Relaxed surfaces of Fe3CoGa (Cm)

Miller indices refer to the conventional cell with roughly a = 11.9 Å, b = 4.1 Å, c = 5.0 Å, beta = 98.6°. A slab's termination, or an adsorbate's site, needn't be the most stable one. Unless it was free, the lattice is the bulk crystal's, which may come from another functional.

A (100) slab (4 Co, 12 Fe and 4 Ga atoms, net moment 36.1 μB), relaxed in RPBE with the first 10 atoms held:
20
Lattice="4.1296 0 0 0 5.0633 0 0 0 24.693" pbc="T T F"
Ga 0 0.569 5.796
Fe 0 3.089 5.992
Fe 2.065 1.629 6.962
Fe 2.065 4.135 6.963
Co 0 2.346 8.162
Fe 0 4.873 8.233
Fe 2.065 0.629 9.306
Fe 2.065 3.178 9.359
Ga 0 1.481 10.483
Co 0 3.952 10.479
Fe 2.065 2.215 11.735
Ga 2.065 4.708 11.694
Fe 0 3.076 12.865
Fe 0 0.542 12.974
Co 2.065 1.374 14.01
Fe 2.065 3.891 14.084
Fe 0 2.135 15.282
Fe 0 4.639 15.263
Co 2.065 3.129 16.236
Ga 2.065 0.606 16.42

A (100) slab with N added as an adsorbate (8 Co, 24 Fe, 8 Ga and 1 N atoms, net moment 70.5 μB), relaxed in RPBE with the first 20 atoms held:
41
Lattice="4.1296 5.0633 0 -4.1296 5.0633 0 0 0 24.693" pbc="T T F"
Ga -2.065 5.662 5.774
Ga 2.065 5.662 5.774
Co -2.065 3.12 5.952
Co 2.065 3.12 5.952
Fe 0 2.143 6.911
Fe 0 4.652 6.944
Fe 0 7.207 6.911
Fe 0 9.716 6.944
Fe -2.065 3.898 8.1
Fe 2.065 3.898 8.1
Co -2.065 6.442 8.178
Co 2.065 6.442 8.178
Fe 0 0.571 9.242
Fe 0 5.635 9.242
Fe 0 3.09 9.329
Fe 0 8.153 9.329
Fe -2.065 7.282 10.437
Fe 2.065 7.282 10.437
Ga -2.065 4.704 10.483
Ga 2.065 4.704 10.483
Ga 0.003 1.487 11.697
Co 0.003 3.963 11.704
Ga -0.004 6.551 11.697
Co -0.003 9.026 11.704
Fe -2.065 3.183 12.823
Fe 2.065 3.183 12.851
Fe -2.065 5.715 12.901
Fe 2.065 5.711 12.885
Co 0.015 2.37 14.044
Fe 0.025 4.896 13.954
Co -0.015 7.433 14.044
Fe -0.025 9.959 13.954
Fe -2.065 4.23 15.135
Fe 2.065 6.635 15.202
Fe 2.065 4.103 15.274
Fe -2.065 6.711 15.254
Fe -0.178 3.049 16.308
Fe 0.178 8.112 16.308
Ga 0.008 0.512 16.381
Ga -0.008 5.576 16.381
N -2.065 2.961 16.474

A (100) slab with O added as an adsorbate (8 Co, 24 Fe, 8 Ga and 1 O atoms, net moment 72.2 μB), relaxed in RPBE with the first 20 atoms held:
41
Lattice="4.1296 5.0633 0 -4.1296 5.0633 0 0 0 24.693" pbc="T T F"
Ga -2.065 5.662 5.774
Ga 2.065 5.662 5.774
Co -2.065 3.12 5.952
Co 2.065 3.12 5.952
Fe 0 2.143 6.911
Fe 0 4.652 6.944
Fe 0 7.207 6.911
Fe 0 9.716 6.944
Fe -2.065 3.898 8.1
Fe 2.065 3.898 8.1
Co -2.065 6.442 8.178
Co 2.065 6.442 8.178
Fe 0 0.571 9.242
Fe 0 5.635 9.242
Fe 0 3.09 9.329
Fe 0 8.153 9.329
Fe -2.065 7.282 10.437
Fe 2.065 7.282 10.437
Ga -2.065 4.704 10.483
Ga 2.065 4.704 10.483
Ga -0.004 1.492 11.698
Co -0.004 3.965 11.7
Ga 0.004 6.555 11.698
Co 0.004 9.028 11.7
Fe -2.065 3.188 12.847
Fe 2.065 3.188 12.819
Fe -2.065 5.717 12.875
Fe 2.065 5.712 12.898
Co -0.01 2.38 14.042
Fe -0.021 4.904 13.95
Co 0.01 7.443 14.042
Fe 0.021 9.967 13.95
Fe 2.065 4.221 15.147
Fe -2.065 6.623 15.175
Fe -2.065 4.109 15.268
Fe 2.065 6.723 15.254
Fe 0.104 3.066 16.299
Fe -0.104 8.129 16.299
Ga -0.019 0.522 16.381
Ga 0.019 5.585 16.381
O 2.065 2.936 16.643

A (100) slab with O added as an adsorbate (8 Co, 24 Fe, 8 Ga and 1 O atoms, net moment 71.9 μB), relaxed in RPBE with the first 20 atoms held:
41
Lattice="4.1296 5.0633 0 -4.1296 5.0633 0 0 0 24.693" pbc="T T F"
Ga 0 0.569 5.796
Ga 0 5.632 5.796
Fe 0 3.089 5.992
Fe 0 8.152 5.992
Fe -2.065 4.135 6.963
Fe 2.065 4.135 6.963
Fe -2.065 6.692 6.962
Fe 2.065 6.692 6.962
Co 0 2.346 8.162
Fe 0 4.873 8.233
Co 0 7.409 8.162
Fe 0 9.936 8.233
Fe -2.065 5.692 9.306
Fe 2.065 5.692 9.306
Fe -2.065 3.178 9.359
Fe 2.065 3.178 9.359
Ga 0 1.481 10.483
Co 0 3.952 10.479
Ga 0 6.545 10.483
Co 0 9.016 10.479
Ga -2.067 4.7 11.693
Ga 2.067 4.7 11.693
Fe -2.062 7.271 11.733
Fe 2.062 7.271 11.732
Fe 0 3.067 12.852
Fe 0 8.128 12.874
Fe 0 0.541 12.981
Fe 0 5.599 12.972
Co -2.046 6.415 14
Co 2.046 6.415 14
Fe -2.071 3.875 14.076
Fe 2.072 3.875 14.075
Fe 0 2.034 15.224
Fe 0.001 4.635 15.286
Fe 0 7.192 15.344
Fe 0.001 9.639 15.289
Co -2.001 3.086 16.235
Co 2.002 3.086 16.235
Ga -2.101 5.654 16.397
Ga 2.102 5.654 16.397
O 0.001 3.271 16.703

A (100) slab (8 Co, 24 Fe and 8 Ga atoms, net moment 71.9 μB), relaxed in RPBE with the first 20 atoms held:
40
Lattice="4.1296 5.0633 0 -4.1296 5.0633 0 0 0 24.693" pbc="T T F"
Ga -2.065 5.662 5.774
Ga 2.065 5.662 5.774
Co -2.065 3.12 5.952
Co 2.065 3.12 5.952
Fe 0 2.143 6.911
Fe 0 4.652 6.944
Fe 0 7.207 6.911
Fe 0 9.716 6.944
Fe -2.065 3.898 8.1
Fe 2.065 3.898 8.1
Co -2.065 6.442 8.178
Co 2.065 6.442 8.178
Fe 0 0.571 9.242
Fe 0 5.635 9.242
Fe 0 3.09 9.329
Fe 0 8.153 9.329
Fe -2.065 7.282 10.437
Fe 2.065 7.282 10.437
Ga -2.065 4.704 10.483
Ga 2.065 4.704 10.483
Ga -0.001 1.485 11.693
Co 0 3.964 11.701
Ga 0.001 6.549 11.693
Co 0 9.028 11.701
Fe -2.065 3.192 12.838
Fe 2.065 3.194 12.837
Fe -2.065 5.726 12.892
Fe 2.065 5.722 12.895
Co -0.001 2.368 14.019
Fe -0.002 4.896 13.955
Co 0.001 7.431 14.019
Fe 0.002 9.96 13.955
Fe -2.065 4.16 15.221
Fe 2.065 4.161 15.23
Fe -2.065 6.714 15.229
Fe 2.065 6.717 15.228
Fe -0.005 3.108 16.187
Fe 0.005 8.171 16.187
Ga 0.006 0.587 16.394
Ga -0.006 5.651 16.394

A (112) slab (12 Co, 36 Fe and 12 Ga atoms, net moment 117.1 μB), relaxed in r2SCAN with the first 20 atoms held:
60
Lattice="6.226 0 0 -1.8831 9.4674 0 0 0 24.4018" pbc="T T F"
Ga 1.476 7.186 11.127
Fe 3.979 0.485 11.206
Fe 0.103 1.437 11.23
Fe 2.446 2.433 11.177
Co 4.644 3.332 11.185
Ga 0.723 4.253 11.23
Fe 3.14 5.237 11.246
Fe -0.877 6.17 11.205
Fe 3.823 8.1 11.21
Co -0.199 9.023 11.183
Fe 5.867 0.023 13.234
Ga 1.993 1.038 13.155
Fe 4.34 1.953 13.238
Co 0.319 2.876 13.211
Fe 2.614 3.805 13.235
Fe 1.081 5.754 13.205
Co 3.278 6.652 13.213
Fe 4.963 4.757 13.258
Ga -0.643 7.573 13.258
Fe 1.775 8.557 13.275
Ga 4.194 0.648 6.893
Ga 1.549 6.97 7.05
Fe 3.349 5.277 7.076
Fe -0.01 8.94 7.126
Co 2.493 2.39 7.196
Fe 4.806 3.298 7.213
Fe 3.917 8.078 7.171
Fe 0.318 1.429 7.265
Fe 0.908 4.268 7.25
Co -0.767 6.189 7.277
Ga 2.85 3.893 9.096
Fe 1.92 8.563 9.074
Ga 2.097 0.916 9.217
Fe 4.502 1.92 9.206
Fe 0.506 2.853 9.192
Fe 5.176 4.778 9.198
Co 1.175 5.715 9.17
Fe 3.456 6.626 9.172
Fe -0.424 7.591 9.2
Co 4.12 9.462 9.167
Co 3.798 0.499 15.213
Ga 0.62 4.361 15.187
Fe -0.295 9.054 15.242
Ga -0.129 1.423 15.279
Fe 2.275 2.412 15.282
Fe 4.516 3.348 15.268
Fe 2.972 5.292 15.265
Co -1.039 6.192 15.269
Fe 1.244 7.114 15.269
Fe 3.604 8.068 15.285
Co 2.394 3.851 17.1
Co 5.657 0.028 17.239
Fe 1.755 0.984 17.185
Fe 1.609 8.587 17.212
Fe 4.107 1.925 17.252
Fe 0.217 2.936 17.29
Fe 0.878 5.764 17.335
Fe 3.102 6.688 17.321
Ga 4.688 4.722 17.435
Ga -0.761 7.707 17.358

A (20-1) slab (6 Co, 18 Fe and 6 Ga atoms, net moment 58.2 μB), relaxed in r2SCAN with the first 10 atoms held:
30
Lattice="4.1234 0 0 2.0617 7.0091 0 0 0 24.6336" pbc="T T F"
Ga 2.062 0.041 11.207
Co 4.123 1.428 11.301
Fe 2.062 2.767 11.304
Co 4.123 4.244 11.323
Fe 2.062 5.524 11.268
Fe 4.123 2.732 13.304
Fe 4.123 5.572 13.291
Fe 2.062 1.391 13.386
Fe 2.062 4.2 13.395
Ga 2.062 6.992 13.427
Ga 2.062 2.909 6.855
Co 2.061 0.019 7.233
Fe 4.123 1.329 7.205
Fe 2.061 5.599 7.202
Co 4.123 4.245 7.263
Fe 2.061 1.41 9.101
Fe 4.123 5.578 9.163
Fe 4.123 0.019 9.273
Ga 4.123 2.825 9.322
Fe 2.062 4.229 9.255
Ga 4.123 4.193 15.321
Fe 4.123 6.951 15.43
Co 4.123 1.399 15.451
Fe 2.061 2.715 15.483
Co 2.061 5.569 15.476
Fe 4.123 2.734 17.393
Fe 4.123 5.577 17.439
Fe 2.061 6.951 17.414
Fe 2.061 1.361 17.493
Ga 2.061 4.178 17.79

A (010) slab (12 Co, 36 Fe and 12 Ga atoms, net moment 117 μB), relaxed in r2SCAN:
60
Lattice="5.0169 0 0 -2.104 11.5596 0 0 0 24.4484" pbc="T T F"
Ga 1.309 9.189 6.843
Ga 0.64 4.637 6.852
Fe 1.609 2.277 7.007
Fe 2.477 0.005 7.106
Fe 3.177 4.717 7.08
Fe -0.278 7.001 7.126
Fe 2.872 11.522 7.121
Fe 4.102 2.329 7.18
Co 2.264 6.903 7.205
Co -1.233 9.205 7.199
Co 3.273 1.102 9.129
Fe 0.765 1.222 9.105
Ga 2.415 3.438 9.12
Co -0.131 3.46 9.116
Fe -1.037 5.745 9.145
Fe 1.463 5.838 9.109
Fe 0.504 8.083 9.121
Fe 2.025 10.435 9.082
Fe 3.029 8.099 9.166
Ga -0.516 10.408 9.204
Fe 2.513 0.079 11.203
Fe 1.586 2.291 11.182
Fe 4.104 2.329 11.174
Ga 0.554 4.645 11.185
Fe 3.107 4.671 11.199
Co 2.226 6.877 11.2
Fe -0.3 7.011 11.209
Co -1.218 9.209 11.23
Ga 1.357 9.205 11.182
Fe 2.909 11.523 11.177
Co 3.278 1.097 13.249
Fe 0.752 1.231 13.239
Co -0.166 3.43 13.218
Fe 1.461 5.859 13.245
Fe 2.055 10.45 13.249
Ga 2.409 3.425 13.267
Fe 3.961 5.743 13.272
Fe 0.534 8.071 13.267
Fe 3.052 8.109 13.274
Ga -0.498 10.425 13.264
Ga 0.536 4.628 15.244
Fe 2.515 0.058 15.339
Fe 1.556 2.303 15.327
Fe 4.081 2.319 15.282
Co 2.221 6.881 15.32
Fe -0.287 7.002 15.344
Co -1.183 9.24 15.332
Ga 1.363 9.217 15.328
Fe -2.089 11.525 15.304
Fe 3.077 4.655 15.367
Co 3.316 1.123 17.244
Co -0.181 3.425 17.249
Fe 0.774 1.221 17.323
Fe 3.924 5.742 17.327
Fe 1.425 5.784 17.342
Fe 3.05 8.109 17.268
Fe 0.557 8.057 17.441
Fe 2.125 10.497 17.369
Ga 2.361 3.409 17.606
Ga -0.412 10.417 17.597

A (100) slab (4 Co, 12 Fe and 4 Ga atoms, net moment 38.9 μB), relaxed in r2SCAN with the first 8 atoms held:
20
Lattice="4.1234 0 0 0 5.0169 0 0 0 24.5023" pbc="T T F"
Fe 2.062 0.531 10.504
Fe 2.062 3.052 10.547
Ga 0 1.361 11.642
Co 0 3.808 11.653
Ga 2.062 4.515 12.85
Fe 2.062 2.052 12.89
Fe 0 2.915 13.962
Fe 0 0.412 14.074
Ga 0 0.534 7.098
Fe 0 3.031 7.203
Fe 2.062 1.582 8.174
Fe 2.062 4.053 8.168
Co 0 2.249 9.343
Fe 0 4.745 9.461
Co 2.062 1.176 15.096
Fe 2.062 3.674 15.181
Fe 0 1.893 16.362
Fe 0 4.361 16.358
Co 2.062 2.887 17.281
Ga 2.062 0.379 17.448

A (310) slab (8 Co, 24 Fe and 8 Ga atoms, net moment 78.6 μB), relaxed in r2SCAN with the first 16 atoms held:
40
Lattice="5.0169 0 0 -1.052 8.4653 0 0 0 24.8915" pbc="T T F"
Fe 0.412 7.944 10.545
Fe 2.915 7.868 10.463
Ga -0.502 5.602 11.058
Fe 2.052 5.629 11.087
Ga 1.361 3.271 11.583
Co 3.808 3.278 11.591
Fe 0.531 0.988 12.159
Fe 3.052 1.017 12.191
Co 1.181 7.137 12.701
Fe 3.67 7.223 12.793
Fe 2.915 4.855 13.279
Fe 0.412 4.931 13.36
Fe 2.052 2.616 13.902
Ga 4.515 2.589 13.873
Ga 1.361 0.259 14.399
Co 3.808 0.265 14.406
Co 2.347 4.536 7.293
Fe -0.184 4.616 7.268
Fe 3.972 2.374 7.729
Fe 1.469 2.426 7.766
Ga 0.498 0.119 8.108
Fe 3.037 0.227 8.29
Ga 1.334 6.316 8.686
Co 3.807 6.288 8.77
Fe 0.54 4.012 9.382
Fe 3.062 4.013 9.417
Co 2.246 1.673 9.918
Fe 4.745 1.754 9.982
Fe 1.982 6.491 15.015
Fe -0.54 6.459 15.057
Co 1.154 4.125 15.502
Fe 3.657 4.207 15.579
Fe 2.94 1.811 16.09
Fe 0.478 1.842 16.189
Fe 0.854 7.983 16.705
Ga 3.327 8.176 16.85
Co 2.844 5.757 17.143
Ga 0.363 5.65 17.397
Fe 1.901 3.483 17.632
Fe 4.378 3.373 17.671

A (510) slab (12 Co, 36 Fe and 12 Ga atoms, net moment 117.2 μB), relaxed in r2SCAN with the first 20 atoms held:
60
Lattice="5.0169 0 0 -1.052 11.8182 0 0 0 24.3378" pbc="T T F"
Fe 3.967 1.011 11.121
Co 2.233 3.364 11.103
Fe 0.531 5.743 11.129
Ga 1.361 8.098 11.114
Co 3.808 8.103 11.123
Fe 1.464 1.065 11.218
Fe -0.295 3.426 11.213
Fe 3.052 5.764 11.167
Ga -0.502 10.487 11.159
Fe 2.052 10.506 11.194
Fe 0.531 2.146 13.146
Ga 1.361 4.501 13.13
Co 3.808 4.506 13.139
Fe 2.915 9.232 13.138
Co 1.181 11.586 13.12
Fe 3.052 2.167 13.183
Ga -0.502 6.89 13.175
Fe 2.052 6.909 13.21
Fe 0.412 9.287 13.235
Fe 3.67 11.648 13.23
Ga 2.575 3.427 6.93
Ga 0.516 5.97 6.927
Fe 1.598 1.154 7.149
Fe 3.977 8.181 7.136
Co 2.294 10.533 7.147
Fe 4.106 1.132 7.22
Co 0.013 3.56 7.209
Fe 3.044 5.905 7.17
Fe 1.493 8.273 7.202
Fe -0.213 10.599 7.206
Fe 3.968 4.611 9.106
Fe 1.475 4.666 9.102
Co 2.249 6.954 9.095
Fe 0.538 9.342 9.129
Fe 3.062 9.365 9.144
Ga 1.393 11.684 9.115
Co 3.844 11.717 9.107
Ga 0.565 2.279 9.195
Fe 3.103 2.283 9.155
Fe -0.273 7.011 9.187
Ga 1.346 0.899 15.112
Co 3.808 0.904 15.15
Co 1.185 8.008 15.14
Fe 2.035 3.306 15.245
Ga 4.502 3.298 15.192
Fe 2.911 5.633 15.154
Fe 0.401 5.682 15.229
Fe 3.684 8.054 15.235
Fe 1.99 10.4 15.212
Fe -0.537 10.371 15.25
Fe 2.966 2.031 17.088
Co 1.108 4.461 17.083
Fe -0.541 6.744 17.12
Fe 2.004 6.814 17.149
Co 2.894 9.198 17.106
Fe 0.467 2.123 17.243
Fe 0.867 11.47 17.168
Fe 3.59 4.465 17.273
Ga 0.416 9.026 17.325
Ga 3.35 11.636 17.393

A (31-1) slab (8 Co, 24 Fe and 8 Ga atoms, net moment 79.2 μB), relaxed in r2SCAN with the first 16 atoms held:
40
Lattice="6.494 0 0 1.754 7.0923 0 0 0 24.1967" pbc="T T F"
Co 1.725 6.428 10.204
Fe 4.374 5.218 10.461
Ga 6.919 3.977 10.636
Ga 3.173 2.755 11.002
Fe 5.789 1.562 11.214
Fe 1.894 0.354 11.419
Fe 6.316 6.233 11.698
Fe 2.398 4.949 11.935
Co 5.063 3.664 12.262
Fe 1.223 2.445 12.53
Co 3.847 1.182 12.8
Fe 1.756 7.064 13.057
Ga 4.301 5.823 13.232
Ga 7.049 4.601 13.598
Fe 3.171 3.408 13.81
Fe 5.769 2.201 14.015
Co 5.557 6.945 7.252
Fe 1.719 5.694 7.424
Co 4.315 4.799 7.702
Ga 2.964 2.135 7.899
Fe 6.985 3.382 7.947
Ga 5.853 0.922 8.279
Fe 3.609 6.863 8.632
Fe 6.282 5.554 8.884
Fe 2.476 4.314 9.097
Fe 5.007 3.083 9.27
Co 1.169 1.849 9.662
Fe 3.845 0.615 9.898
Fe 1.928 0.946 14.325
Fe 6.296 6.771 14.524
Co 2.465 5.545 14.913
Fe 5.068 4.336 15.13
Co 1.258 3.076 15.363
Fe 3.881 1.762 15.641
Ga 6.369 0.557 15.988
Fe 7.047 5.225 16.272
Ga 4.471 6.45 16.339
Fe 3.202 3.961 16.555
Fe 5.831 2.9 16.775
Fe 1.884 1.663 17.027

A (001) slab (6 Co, 18 Fe and 6 Ga atoms, net moment 58.2 μB), relaxed in r2SCAN with the first 12 atoms held:
30
Lattice="4.1234 0 0 2.0617 5.8748 0 0 0 28.4257" pbc="T T F"
Fe 2.062 4.808 11.484
Fe 4.123 1.275 12.006
Ga 4.123 3.837 12.505
Co 2.062 0.405 12.946
Fe 2.062 2.733 13.408
Fe 2.062 5.217 13.972
Fe 4.123 1.833 14.449
Co 4.123 4.265 14.913
Fe 2.062 0.726 15.417
Ga 2.062 3.214 15.823
Fe 2.062 5.707 16.42
Fe 4.123 2.173 16.942
Fe 4.123 0.477 7.233
Ga 4.123 3.078 7.542
Co 4.123 5.415 8.168
Fe 2.062 1.824 8.332
Fe 2.062 4.326 8.935
Fe 4.123 0.966 9.531
Co 4.123 3.385 9.983
Fe 4.123 5.716 10.515
Ga 2.062 2.319 10.824
Ga 4.123 4.735 17.49
Co 2.062 1.296 17.85
Fe 2.062 3.614 18.353
Fe 4.123 0.222 18.892
Fe 4.123 2.735 19.456
Co 4.123 5.199 19.952
Fe 2.062 1.645 20.236
Ga 2.062 4.041 20.832
Fe 4.123 0.665 21.171

A (312) slab (12 Co, 36 Fe and 12 Ga atoms, net moment 118.5 μB), relaxed in r2SCAN with the first 22 atoms held:
60
Lattice="8.5304 0 0 3.1697 8.0275 0 0 0 24.5613" pbc="T T F"
Ga 7.992 0.397 10.507
Fe 5.333 4.397 10.562
Fe 7.448 3.152 10.912
Fe 4.843 7.213 10.98
Co 6.937 6.012 11.236
Fe 1.175 2.07 11.296
Fe 3.286 0.845 11.612
Fe 9.163 4.869 11.646
Co 2.784 3.715 11.94
Ga 8.619 7.68 11.977
Ga 5.002 2.637 12.253
Fe 10.874 6.636 12.308
Fe 7.214 1.425 12.726
Fe 4.459 5.392 12.658
Co 0.777 0.224 12.982
Fe 6.716 4.309 13.042
Fe 8.826 3.084 13.358
Fe 6.174 7.109 13.392
Ga 2.46 1.892 13.723
Co 8.324 5.955 13.686
Ga 2.013 4.876 13.999
Fe 4.714 0.848 14.054
Fe 2.545 0.127 7.167
Fe 7.963 6.812 7.504
Fe 2.167 2.737 7.55
Co 4.269 1.504 7.89
Fe 10.212 5.558 7.918
Fe 3.879 4.332 8.123
Fe 6.54 0.365 8.198
Ga 6.087 3.118 8.39
Co 3.44 7.27 8.437
Ga 5.639 6.104 8.607
Fe 8.373 2.202 8.725
Fe 7.828 4.907 9.136
Fe 1.868 0.951 9.226
Co 9.916 3.769 9.535
Fe 7.286 7.821 9.566
Fe 3.62 2.637 9.916
Fe 9.455 6.644 9.867
Co 5.78 1.474 10.211
Ga 3.084 5.441 10.262
Fe 10.01 7.621 14.407
Fe 4.225 3.67 14.457
Co 6.349 2.487 14.71
Fe 3.721 6.559 14.756
Fe 8.588 1.318 15.076
Fe 5.862 5.349 15.098
Co 2.221 0.135 15.428
Ga 7.997 4.207 15.543
Fe 1.706 3.131 15.881
Ga 7.551 7.098 15.872
Fe 3.831 1.877 16.106
Fe 9.778 5.957 16.235
Co 3.386 4.766 16.348
Fe 6.129 0.795 16.441
Fe 5.607 3.558 16.766
Fe 11.373 7.625 16.844
Co 7.823 2.257 17.018
Ga 4.994 6.398 17.167
Ga 1.509 1.256 17.453

A (110) slab (6 Co, 18 Fe and 6 Ga atoms, net moment 59.1 μB), relaxed in r2SCAN with the first 10 atoms held:
30
Lattice="5.0169 0 0 -1.052 6.1365 0 0 0 25.0174" pbc="T T F"
Ga 0.55 2.977 10.954
Fe 3.104 3.014 10.967
Co 2.233 5.094 11.709
Fe -0.295 5.213 11.751
Ga 2.413 1.147 12.49
Co -0.157 1.156 12.493
Fe 3.967 3.332 13.269
Fe 1.464 3.437 13.307
Fe 0.531 5.518 14.049
Fe 3.052 5.559 14.064
Ga 0.768 4.391 7.091
Fe 3.325 4.457 7.177
Fe 0.764 0.422 7.935
Co 3.337 0.261 7.969
Ga 2.343 2.485 8.449
Co -0.21 2.56 8.585
Fe 4.001 4.72 9.425
Fe 1.498 4.794 9.472
Fe 1.574 0.791 10.163
Fe 4.104 0.818 10.183
Ga 0.543 1.583 14.799
Fe 3.093 1.609 14.876
Co 2.209 3.734 15.575
Fe -0.307 3.817 15.61
Co 3.875 5.939 16.424
Ga 1.397 5.935 16.522
Fe 1.421 2.022 17.147
Fe 3.93 1.975 17.098
Fe 2.947 4.168 17.773
Fe 0.4 4.065 17.852

A (111) slab (8 Co, 24 Fe and 8 Ga atoms, net moment 78.7 μB), relaxed in r2SCAN with the first 16 atoms held:
40
Lattice="6.226 0 0 -0.5177 6.4733 0 0 0 25.7447" pbc="T T F"
Ga 0.723 2.127 10.657
Fe 3.14 3.056 10.981
Fe 5.349 3.956 11.235
Ga 1.476 4.945 11.478
Fe 3.823 5.788 11.844
Co 0.319 0.199 12.107
Fe 2.614 1.074 12.421
Fe 4.963 1.971 12.741
Fe 1.081 2.934 13.003
Co 3.278 3.784 13.293
Ga 5.583 4.645 13.624
Fe 1.775 5.574 13.948
Fe 4.502 0 14.201
Ga 0.628 0.989 14.445
Fe 2.975 1.832 14.81
Co 5.179 2.716 15.074
Fe 3.464 4.456 7.18
Co 5.533 5.301 7.626
Ga 1.622 6.066 7.591
Fe 4.509 0.542 8.003
Fe 0.505 1.437 8.206
Ga 2.834 2.426 8.444
Fe 5.171 3.242 8.86
Co 1.145 4.119 9.118
Fe 3.453 5.035 9.469
Fe -0.414 5.95 9.812
Fe 2.445 0.422 10.018
Co 4.635 1.265 10.324
Fe 1.243 3.592 15.374
Fe 3.593 4.471 15.648
Fe -0.315 5.46 15.964
Co 1.929 6.316 16.21
Ga 4.775 0.773 16.691
Fe 0.955 1.668 16.983
Fe 3.146 2.578 17.197
Ga 5.495 3.46 17.541
Fe 1.594 4.33 17.711
Co 3.778 5.157 17.848
Fe -0.108 6.036 18.211
Fe 2.736 0.383 18.476

A (31-2) slab (12 Co, 36 Fe and 12 Ga atoms, net moment 118.1 μB), relaxed in r2SCAN with the first 22 atoms held:
60
Lattice="7.306 0 0 2.2562 8.2266 0 0 0 26.013" pbc="T T F"
Co 2.071 1.335 11.049
Fe 6.941 5.515 10.986
Co 4.772 2.032 11.429
Ga 2.273 6.124 11.482
Fe 7.567 2.76 11.814
Fe 4.951 6.82 11.851
Fe 2.906 3.414 12.236
Fe 7.646 7.51 12.242
Ga 5.521 4.128 12.539
Fe 0.797 0.021 12.561
Fe 3.521 0.707 12.975
Co 8.213 4.754 13.038
Co 3.609 5.452 13.418
Ga 6.159 1.316 13.471
Fe 1.532 2.013 13.84
Fe 6.404 6.179 13.803
Fe 4.226 2.703 14.231
Fe 9.048 6.833 14.225
Fe 6.939 3.44 14.55
Ga 4.358 7.547 14.528
Fe 2.358 4.126 14.964
Co 7.05 8.173 15.027
Co 6.871 2.809 7.267
Co 2.032 3.355 7.602
Ga 6.911 7.465 7.567
Fe 4.907 4.074 7.908
Fe 7.214 0.051 7.963
Fe 2.63 0.593 8.244
Fe 7.491 4.833 8.301
Ga 2.856 5.624 8.304
Fe 5.345 1.442 8.5
Fe 0.798 2.065 9.067
Co 5.508 6.154 9.06
Co 8.249 6.843 9.445
Ga 3.447 2.674 9.508
Fe 3.645 7.549 9.809
Fe 6.123 3.414 9.894
Fe 4.046 0.004 10.249
Fe 1.531 4.114 10.234
Fe 4.196 4.838 10.537
Ga 6.646 0.719 10.559
Co 0.209 0.634 15.448
Ga 5.023 4.739 15.431
Fe 2.955 1.32 15.822
Fe 7.696 5.421 15.808
Fe 5.622 1.998 16.177
Fe 3.091 6.148 16.231
Ga 0.961 2.757 16.516
Fe 5.749 6.852 16.539
Co 3.63 3.386 16.965
Fe 8.504 7.513 17.004
Co 6.344 4.01 17.427
Ga 3.783 8.082 17.692
Fe 4.222 0.599 17.781
Fe 1.826 4.837 17.751
Fe 4.528 5.386 18.039
Fe 6.872 1.405 18.128
Fe 2.378 2.141 18.48
Ga 7.064 6.109 18.461
Fe 4.908 2.712 18.812
